Relaxed structures from a DFT study of the gas-phase abstraction ScCl3 + CH3 → ScCl2 + CH3Cl

They can include metastable forms and fragments. Learned potentials proposed many of the starting structures.

A free molecule (2 Cl and 1 Sc atoms, doublet), relaxed in ωB97X-D3(BJ):
3
pbc="F F F"
Sc -0.001 0.003 0
Cl -1.362 -0.724 1.779
Cl 1.363 0.722 -1.78

The reactants' complex (1 C, 3 Cl, 3 H and 1 Sc atoms, doublet), relaxed in ωB97X-D3(BJ):
8
pbc="F F F"
Sc 0.121 -0.285 -1.164
Cl 0.478 1.845 -1.9
Cl -1.953 -1.203 -1.407
Cl 1.914 -1.67 -0.889
C -0.134 0.313 1.279
H 0.866 0.752 1.358
H -0.998 0.968 1.121
H -0.294 -0.721 1.603
